Relaxed crystal structures

ZnBeS2 (R3m), relaxed in r2SCAN+rVV10:
{"group": "R3m", "cell": {"a": 3.62, "c": 35.705}, "sites": [["Zn", "3a", 0, 0, 0], ["S", "3a", 0, 0, 0.0644], ["Zn", "3a", 0, 0, 0.7564], ["S", "3a", 0, 0, 0.8211], ["Be", "3a", 0, 0, 0.5061], ["S", "3a", 0, 0, 0.5649], ["Be", "3a", 0, 0, 0.2498], ["S", "3a", 0, 0, 0.3082]]}
